Relaxed point defects in Ga3VO7 (R3m)

Each is one defect in a periodic cell, named by the atoms that it adds and removes. Nearby atoms may have rearranged, and its site needn't be the most stable one. Unless it was free, the lattice is the bulk crystal's, which may come from another functional.

One O vacancy (Ga18O41V6, charge +2), loosely relaxed in r2SCAN:
65
Lattice="0 9.3225 2.3137 -8.0735 4.6612 -2.3137 0 -4.6612 9.2547" pbc="T T T"
O -8.013 7.701 -0.868
V -4.173 2.318 -0.503
Ga -5.617 6.085 -0.032
O -1.56 0.915 0.714
O -4.094 5.191 0.731
O -5.689 7.843 0.801
O -6.795 5.167 1.114
O -1.456 5.31 1.24
O -4.045 2.344 1.253
O -4.021 10.031 1.396
O -5.773 12.214 1.413
V -0.069 4.657 1.899
Ga -7.505 11.294 2.058
Ga -1.554 8.473 2.246
Ga -2.51 1.355 2.253
Ga -4.012 4.099 2.296
Ga -5.505 1.452 2.372
Ga -6.542 8.406 2.406
O -0.018 7.52 2.82
O -4.016 0.419 2.975
O -2.446 3.131 2.96
O -8.035 7.391 3.038
O -5.583 3.256 3.054
O -6.421 10.167 3.137
O -8.051 4.589 3.561
O -3.8 5.366 3.647
O -2.651 7.82 3.615
O -1.394 0.819 3.679
O -5.416 7.62 3.659
O -0.15 4.782 3.758
V -0.094 -0.182 4.069
V -3.965 6.95 4.17
Ga -1.453 3.396 4.474
Ga -4.005 -0.483 4.636
Ga -6.567 3.757 4.617
Ga -7.996 6.389 4.649
O -6.467 5.535 5.387
O -2.468 -1.321 5.468
O -3.76 1.045 5.701
O -0.297 7.56 5.736
O -2.646 3.618 5.868
O -7.838 7.761 5.918
O -5.407 3.154 5.951
O -3.93 6.905 5.991
O -6.576 10.185 6.091
V -8.028 9.374 6.325
V -3.918 2.556 6.388
Ga -1.53 -0.778 7.024
Ga -5.626 6.134 6.975
Ga -2.731 6.222 7.332
O -6.48 0.907 7.596
O -1.561 1.007 7.67
O -1.174 5.408 7.661
O -5.509 7.945 7.726
O -0.062 -1.758 7.756
O -4.159 5.198 7.884
O -2.944 -1.407 8.116
O -4.056 2.35 8.181
O -6.796 5.495 8.29
Ga -2.566 1.464 9.237
Ga -6.58 8.499 9.156
Ga 0.001 -2.866 9.28
Ga -4.127 4.013 9.354
O -2.48 3.242 9.961
O -0.106 4.761 10.406

One O vacancy (Ga18O41V6), loosely relaxed in r2SCAN:
65
Lattice="0 9.3225 2.3137 -8.0735 4.6612 -2.3137 0 -4.6612 9.2547" pbc="T T T"
O -5.419 3.106 -1.021
V -4.037 2.293 -0.518
Ga -5.452 6.103 0.005
O -5.627 7.913 0.682
O -1.554 0.927 0.76
O -3.941 5.145 0.775
O -0.324 3.293 1.061
O -8.046 3.123 1.235
O -4.036 2.306 1.281
O -6.58 5.454 1.348
O -4.018 10.01 1.312
V -0.249 4.806 1.725
V -8.014 4.698 1.791
Ga -6.559 8.453 2.242
Ga -5.552 1.428 2.286
Ga -2.51 1.474 2.318
Ga -4.061 4.07 2.326
Ga -1.515 8.479 2.352
O -2.427 3.294 3.015
O -0.016 7.448 3.011
O -8.055 7.517 3.037
O -6.5 10.229 3.012
O -4.023 0.528 3.091
O -5.606 3.217 3.059
O -0.062 4.693 3.523
O -5.376 7.819 3.55
O -1.294 0.884 3.593
O -8.066 4.66 3.578
O -4.003 5.414 3.616
O -2.627 7.802 3.688
V -4.036 7.006 4.131
Ga -4.029 -0.582 4.649
Ga -6.539 3.766 4.625
Ga -1.514 3.792 4.63
Ga -8.052 6.406 4.612
Ga -0.012 6.408 4.62
O -8.057 2.793 5.307
O -6.439 5.573 5.303
O -2.439 -1.428 5.358
O -1.569 5.567 5.405
O -2.665 3.097 5.902
O -4.057 6.993 5.926
O -8.038 7.727 5.926
O -6.76 10.133 5.862
O -4.041 0.698 5.994
O -5.432 3.088 5.966
V -4.029 2.307 6.476
Ga -1.502 -0.875 6.934
Ga -8.063 1.784 6.929
Ga -5.59 6.12 6.928
Ga -2.555 6.1 6.956
O -6.53 0.936 7.742
O -1.515 0.881 7.732
O -4.108 5.172 7.712
O -5.617 7.905 7.694
O -7.054 5.631 8.001
O -2.662 -1.593 8.201
O -3.985 2.317 8.245
O -8.056 9.337 8.238
O -1.471 5.364 8.278
V -0.025 4.654 8.752
Ga -3.974 4.019 9.254
Ga -6.561 8.462 9.257
Ga -2.22 1.289 9.524
O -2.414 3.172 10.073

One O vacancy (Ga18O41V6, charge -2), loosely relaxed in r2SCAN:
65
Lattice="0 9.3225 2.3137 -8.0735 4.6612 -2.3137 0 -4.6612 9.2547" pbc="T T T"
O -5.381 3.141 -1.058
V -4.021 2.285 -0.532
Ga -5.452 6.101 -0.01
O -5.639 7.909 0.673
O -8.068 12.176 0.749
O -1.576 0.891 0.752
O -3.937 5.153 0.76
O -0.338 3.198 1.131
O -4.033 2.32 1.276
O -8.06 3.058 1.292
O -6.584 5.426 1.304
O -4.033 9.975 1.329
V -0.206 4.786 1.695
V -8.021 4.67 1.784
Ga -6.584 8.463 2.224
Ga -5.557 1.442 2.271
Ga -2.509 1.465 2.309
Ga -4.051 4.078 2.315
Ga -1.518 8.447 2.343
O -5.617 3.227 3.037
O -8.071 7.498 3.023
O -6.491 10.242 3.004
O -4.036 0.512 3.052
O -2.478 3.244 3.072
O -5.423 7.815 3.536
O -1.351 0.809 3.594
O -8.059 4.671 3.585
O -0.068 4.695 3.564
O -4.05 5.385 3.632
O -2.637 7.762 3.66
V -4.07 7.001 4.123
Ga -4.009 -0.565 4.628
Ga -6.533 3.786 4.61
Ga -1.514 3.805 4.621
Ga -8.069 6.414 4.613
Ga -0.021 6.404 4.613
O -8.04 2.801 5.304
O -6.448 5.585 5.316
O -2.441 -1.43 5.367
O -1.583 5.576 5.412
O -3.968 0.732 5.947
O -5.403 3.11 5.916
O -4.055 7.003 5.93
O -8.016 7.726 5.921
O -6.748 10.152 5.855
O -2.618 3.156 5.967
V -4.004 2.336 6.464
Ga -1.496 -0.867 6.938
Ga -5.6 6.156 6.94
Ga -2.562 6.1 6.959
O -1.53 0.884 7.728
O -6.517 0.95 7.709
O -4.119 5.191 7.715
O -5.599 7.961 7.68
O -6.996 5.718 8.07
O -2.592 -1.657 8.208
O -4.029 2.341 8.224
O -8.063 9.34 8.232
O -1.509 5.352 8.29
V -0.029 4.669 8.741
Ga -0.015 -2.881 9.242
Ga -6.557 8.475 9.248
Ga -3.974 4.019 9.251
Ga -2.145 1.244 9.606
O -2.416 3.162 10.054

One O vacancy (Ga18O41V6, charge -1, atomic moments summing to 0.9 μB), loosely relaxed in r2SCAN:
65
Lattice="0 9.3225 2.3137 -8.0735 4.6612 -2.3137 0 -4.6612 9.2547" pbc="T T T"
O -5.38 3.131 -1.044
V -4.029 2.284 -0.526
Ga -5.448 6.094 -0.009
O -1.599 0.889 0.732
O -5.63 7.9 0.68
O -3.947 5.141 0.773
O -8.071 12.198 0.766
O -0.371 3.145 1.19
O -4.029 2.313 1.271
O -8.029 3.076 1.274
O -6.601 5.431 1.308
O -4.063 10.001 1.308
V -0.167 4.759 1.68
V -8.015 4.663 1.786
Ga -6.587 8.463 2.221
Ga -5.55 1.435 2.276
Ga -2.501 1.474 2.305
Ga -4.053 4.069 2.326
Ga -1.517 8.448 2.345
O -5.613 3.222 3.046
O -8.06 7.489 3.035
O -6.485 10.237 3.009
O -4.03 0.511 3.057
O -2.505 3.232 3.104
O -5.391 7.827 3.532
O -1.313 0.81 3.57
O -8.052 4.653 3.573
O -0.07 4.695 3.571
O -4.051 5.411 3.619
O -2.641 7.763 3.673
V -4.062 7.004 4.128
Ga -4.001 -0.564 4.632
Ga -6.528 3.773 4.627
Ga -1.502 3.807 4.626
Ga -8.064 6.401 4.616
Ga -0.016 6.393 4.605
O -8.044 2.816 5.335
O -6.448 5.578 5.32
O -2.426 -1.432 5.353
O -1.582 5.586 5.414
O -6.781 10.171 5.848
O -3.934 0.74 5.95
O -5.381 3.095 5.924
O -4.062 7 5.925
O -8.013 7.738 5.913
O -2.614 3.174 5.982
V -3.981 2.334 6.475
Ga -1.492 -0.866 6.935
Ga -5.597 6.152 6.95
Ga -2.557 6.096 6.959
O -6.507 0.936 7.714
O -1.525 0.883 7.717
O -4.102 5.188 7.719
O -5.592 7.974 7.677
O -6.966 5.752 8.106
O -2.639 -1.641 8.179
O -4.007 2.323 8.233
O -8.055 9.339 8.228
O -1.479 5.359 8.289
V -0.023 4.66 8.75
Ga -3.978 4.011 9.249
Ga -6.555 8.466 9.248
Ga -0.007 -2.883 9.265
Ga -2.149 1.243 9.616
O -2.422 3.174 10.063

One O vacancy (Ga18O41V6, charge +1, atomic moments summing to 0.9 μB), loosely relaxed in r2SCAN:
65
Lattice="0 9.3225 2.3137 -8.0735 4.6612 -2.3137 0 -4.6612 9.2547" pbc="T T T"
O -5.313 3.225 -1.099
V -4.022 2.323 -0.522
Ga -5.626 6.055 -0.009
O -4.063 5.207 0.739
O -7.957 12.232 0.653
O -1.545 0.825 0.793
O -5.716 7.821 0.784
O -6.828 5.023 1.002
O -4.078 2.321 1.248
O -1.369 5.502 1.28
O -0.079 3.069 1.392
O -4.15 10.026 1.362
V -0.07 4.669 1.91
Ga -7.898 11.185 2.184
Ga -5.508 1.434 2.313
Ga -2.493 1.41 2.289
Ga -4.07 4.088 2.283
Ga -1.498 8.425 2.271
Ga -6.52 8.488 2.377
O -2.49 3.233 2.912
O -3.98 0.454 2.994
O -5.635 3.201 3.032
O -7.909 7.446 3.117
O -6.491 10.3 3.053
O -8.056 4.632 3.591
O -4.209 5.38 3.629
O -2.498 7.479 3.55
O -5.237 7.949 3.619
O -1.38 1.135 3.815
O -0.187 4.73 3.752
V -0.154 -0.247 4.029
V -3.982 6.958 4.134
Ga -1.403 2.987 4.418
Ga -4.061 -0.474 4.626
Ga -6.541 3.815 4.589
Ga -8.025 6.369 4.66
O -8.026 2.867 5.404
O -6.467 5.601 5.407
O -2.547 -1.262 5.554
O -3.984 0.996 5.768
O -2.555 3.396 5.828
O -0.715 7.435 5.836
O -5.324 3.32 5.928
O -3.891 6.951 5.948
O -6.59 10.007 5.941
O -8.037 7.686 6.002
V -3.932 2.539 6.399
V -8.057 9.313 6.358
Ga -1.465 -0.796 7.042
Ga -5.605 6.11 7.003
Ga -2.664 6.318 7.265
O -6.474 0.992 7.578
O -5.582 7.941 7.648
O -1.601 0.977 7.689
O -4.095 5.235 7.833
O -1.235 5.39 7.793
O -4.044 2.386 8.201
O -2.541 -1.663 8.307
O -6.726 5.424 8.343
Ga -6.499 8.547 9.187
Ga -0.027 -2.871 9.264
Ga -2.555 1.504 9.251
Ga -4.131 4.041 9.319
O -2.486 3.284 9.988
O -0.077 4.735 10.455
